Relaxed structures: C2/c SrSiO3(10-1) on Fm-3m RbBr(100)

1 cell of SrSiO3(10-1) on 4 of RbBr(100), with [010] along [001]; the film is strained by +4.8% and −3.7% in the plane and +0.4% along its normal. The learned potential PET-MAD placed the film on the substrate, for up to three pairs of terminations. DFT then relaxed up to 6 Å on each side of the interface, with the rest of the substrate held and the rest of the film rigid, and the same atoms of each slab alone.

The interface (24 Br, 72 O, 24 Rb, 24 Si and 24 Sr atoms), relaxed in r2SCAN+rVV10:
168
Lattice="4.8483 4.8483 0 -9.6966 9.6966 0 0 0 51.2" pbc="T T F"
Rb -2.424 2.425 6.563
Rb 2.424 2.425 6.563
Br -0.001 4.847 6.563
Br 4.847 4.847 6.563
Rb -7.272 7.273 6.563
Rb -2.424 7.273 6.563
Br -4.849 9.696 6.563
Br -0.001 9.696 6.563
Br 2.419 2.424 9.985
Rb -4.837 4.857 9.977
Rb 0.011 4.857 9.977
Br -2.429 7.272 9.985
Br 2.419 7.273 9.985
Rb -9.685 9.705 9.977
Rb -4.837 9.705 9.977
Br -2.429 12.121 9.985
Br 0 0 13.417
Rb -2.424 2.424 13.417
Rb 2.424 2.424 13.417
Br -4.848 4.848 13.417
Br 0 4.848 13.417
Rb -7.272 7.272 13.417
Rb -2.424 7.272 13.417
Br -4.848 9.697 13.417
Rb 0 0 16.845
Br -2.424 2.424 16.845
Br 2.424 2.424 16.845
Rb -4.848 4.848 16.845
Rb 0 4.848 16.845
Br -7.272 7.272 16.845
Br -2.424 7.272 16.845
Rb -4.848 9.697 16.845
Br 0.379 4.749 20.112
Br -4.768 9.295 20.108
Rb -2.287 6.942 20.159
Rb -6.968 11.961 20.156
Br -0.003 0.233 20.539
Rb -2.421 2.662 20.516
Br -0.26 9.677 20.53
Rb -2.684 12.093 20.519
Br -1.941 5.513 23.177
Br -5.591 11.569 23.182
Rb 1.012 3.881 23.321
Rb -3.958 8.616 23.321
Rb -0.007 0.025 24.265
Rb -0.096 9.63 24.264
Br 1.502 6.729 24.902
Br -6.804 8.118 24.9
O 1.339 2.23 25.364
O -2.307 8.281 25.362
Sr -1.359 6.024 26.264
Sr -6.101 10.98 26.265
Si 0.485 2.422 26.686
Si -2.498 9.135 26.684
O -0.59 1.165 26.843
O -1.24 10.21 26.84
O -0.367 3.75 27.011
O -3.433 5.154 26.978
O -3.825 9.988 27.01
O -5.231 13.054 26.977
Si 4.149 4.677 27.818
Si -4.754 5.471 27.817
O 1.563 2.179 27.948
Sr -2.673 2.692 27.871
O -2.256 8.057 27.946
Sr -2.767 12.293 27.872
O -0.235 6.478 28.594
O -6.553 9.856 28.593
O 2.846 4.965 28.702
O -5.043 6.776 28.699
O 0.017 9.039 28.892
O -9.113 9.6 28.891
Si -1.055 7.78 29.065
Si -7.856 10.674 29.065
Sr 0.67 4.237 29.402
Sr -4.312 8.948 29.402
O -1.668 3.076 30.025
O -3.142 11.292 30.033
O 1.617 1.666 30.486
O -1.746 8 30.486
Sr 4.097 5.449 31.052
Sr -0.683 10.372 31.052
Si -1.947 3.819 31.415
Si -3.899 11.563 31.416
O -0.702 4.912 31.596
O -4.982 10.31 31.59
O 1.898 4.713 31.724
O -4.788 7.725 31.716
O -3.287 4.608 31.795
O -4.723 12.882 31.791
O -1.684 2.684 32.613
Si 0.61 4.993 32.622
Sr -2.231 7 32.622
Si -5.071 9.005 32.621
O -2.78 11.315 32.631
Sr -7.08 11.851 32.622
O 0.263 1.117 33.447
O -1.177 9.389 33.444
O 0.329 6.274 33.525
O -6.358 9.284 33.52
O -3.759 9.086 33.645
O 0.519 3.688 33.654
Si -0.563 2.433 33.825
Si -2.514 10.18 33.828
Sr 1.07 8.47 34.184
Sr -3.706 13.398 34.184
O -2.672 5.987 34.803
O -6.055 12.321 34.789
O -1.324 2.695 35.208
O -2.792 10.91 35.224
Sr -0.221 5.069 35.828
Sr -5.14 9.834 35.827
Si -3.436 6.252 36.185
Si -6.333 13.052 36.184
O -4.519 4.999 36.358
O -5.087 14.146 36.365
O 0.523 7.262 36.485
O -7.336 9.098 36.493
O 2.025 4.145 36.564
O -4.26 7.57 36.56
O -2.317 6.004 37.4
Sr 3.08 6.537 37.391
Si 0.24 8.541 37.389
Si -8.624 9.379 37.391
Sr -1.769 11.388 37.391
O -6.069 11.918 37.381
O -0.714 4.078 38.213
O -4.123 10.35 38.216
O 0.792 0.963 38.294
O -1.047 8.821 38.289
O -3.296 3.775 38.414
O -3.866 12.922 38.422
Si -2.051 4.869 38.597
Si -4.948 11.667 38.594
Sr 1.533 3.158 38.953
Sr -3.243 8.086 38.953
O 2.617 5.564 39.524
O -5.644 6.996 39.525
O -2.329 5.605 39.987
O -5.699 11.935 39.977
Sr 0.185 9.269 40.65
Sr -9.352 9.43 40.651
Si 1.953 5.717 40.965
Si -5.801 7.659 40.965
O 0.922 4.431 41.097
O -4.52 8.696 41.097
O 1.083 1.873 41.407
O -1.96 8.533 41.398
O 1.107 6.993 41.484
O -7.079 8.503 41.483
O 3.168 5.424 42.057
Sr -1.354 5.969 42.1
O -5.506 6.444 42.055
Sr -6.052 10.964 42.096
Si -3.302 8.791 42.246
Si 0.825 3.217 42.25
O -0.53 3.634 42.988
O -3.715 10.147 42.983
O -3.61 4.901 43.086
O -4.983 13.223 43.079
O 2.155 3.291 43.229
O -3.372 7.461 43.225
Si 3.386 4.405 43.415
Si -4.487 6.232 43.415
Sr -2.464 2.608 43.684
Sr -2.694 12.081 43.685
O 3.215 5.387 44.626
O -5.471 6.412 44.624

The strained slab of C2/c SrSiO3(10-1) alone (72 O, 24 Si and 24 Sr atoms), relaxed in r2SCAN+rVV10:
120
Lattice="4.8483 4.8483 0 -9.6966 9.6966 0 0 0 33.6" pbc="T T F"
O 1.486 2.256 7.188
O -2.336 8.13 7.189
Sr -1.501 6.059 8.113
Sr -6.138 11.118 8.113
Si 0.501 2.439 8.398
Si -2.518 9.116 8.398
O -0.608 1.202 8.583
O -1.28 10.224 8.582
O -0.381 3.765 8.733
O -3.843 10 8.735
O -3.437 5.062 8.838
O -5.141 13.055 8.835
Si 4.157 4.725 9.566
Si -4.804 5.461 9.566
Sr -2.634 2.705 9.701
Sr -2.783 12.252 9.702
O 1.513 2.226 9.759
O -2.304 8.105 9.759
O -0.25 6.523 10.324
O -6.601 9.868 10.322
O 2.817 4.996 10.414
O -5.076 6.802 10.412
O -0.054 9.085 10.707
O -9.162 9.67 10.706
Si -1.091 7.804 10.844
Si -7.883 10.708 10.843
Sr 0.671 4.252 11.158
Sr -4.33 8.945 11.158
O -1.659 3.07 11.817
O -3.136 11.283 11.825
O 1.654 1.67 12.287
O -1.751 7.962 12.287
Sr 4.108 5.439 12.85
Sr -0.673 10.361 12.85
Si -1.938 3.808 13.21
Si -3.889 11.553 13.211
O -0.692 4.902 13.391
O -4.972 10.3 13.385
O 1.907 4.702 13.519
O -4.778 7.714 13.511
O -3.277 4.597 13.59
O -4.714 12.871 13.586
O -1.675 2.674 14.408
Si 0.619 4.983 14.417
Sr -2.222 6.99 14.417
Si -5.062 8.994 14.415
O -2.771 11.305 14.426
Sr -7.071 11.84 14.417
O 0.272 1.106 15.242
O -1.167 9.379 15.239
O 0.339 6.264 15.32
O -6.348 9.273 15.315
O 0.529 3.678 15.448
O -3.749 9.075 15.44
Si -0.553 2.423 15.62
Si -2.504 10.17 15.623
Sr 1.08 8.459 15.979
Sr -3.696 13.387 15.979
O -2.663 5.976 16.598
O -6.046 12.31 16.584
O -1.314 2.684 17.003
O -2.782 10.899 17.018
Sr -0.211 5.058 17.622
Sr -5.13 9.824 17.622
Si -3.426 6.242 17.98
Si -6.323 13.041 17.978
O -4.509 4.988 18.153
O -5.077 14.135 18.16
O 0.533 7.251 18.279
O -7.326 9.087 18.288
O 2.034 4.134 18.359
O -4.251 7.56 18.355
O -2.308 5.993 19.195
Sr 3.09 6.527 19.185
Si 0.25 8.531 19.184
Si -8.614 9.368 19.186
Sr -1.759 11.377 19.186
O -6.06 11.907 19.176
O -0.704 4.067 20.008
O -4.113 10.34 20.01
O 0.802 0.953 20.089
O -1.037 8.81 20.084
O -3.286 3.764 20.209
O -3.856 12.911 20.217
Si -2.041 4.859 20.392
Si -4.938 11.656 20.389
Sr 1.543 3.148 20.747
Sr -3.233 8.076 20.747
O 2.627 5.553 21.319
O -5.634 6.986 21.32
O -2.319 5.594 21.782
O -5.689 11.925 21.772
Sr 0.194 9.258 22.444
Sr -9.343 9.419 22.446
Si 1.963 5.706 22.76
Si -5.791 7.648 22.76
O 0.932 4.421 22.892
O -4.51 8.686 22.892
O 1.093 1.862 23.202
O -1.95 8.523 23.193
O 1.117 6.983 23.279
O -7.069 8.493 23.278
O -5.496 6.434 23.85
O 3.177 5.414 23.852
Sr -1.344 5.959 23.895
Sr -6.043 10.954 23.891
Si 0.834 3.207 24.045
Si -3.292 8.781 24.041
O -0.521 3.623 24.783
O -3.705 10.137 24.778
O -3.6 4.891 24.881
O -4.973 13.212 24.873
O 2.164 3.28 25.024
O -3.362 7.45 25.019
Si 3.396 4.394 25.21
Si -4.478 6.221 25.21
Sr -2.454 2.598 25.479
Sr -2.684 12.071 25.48
O 3.225 5.377 26.421
O -5.461 6.401 26.419
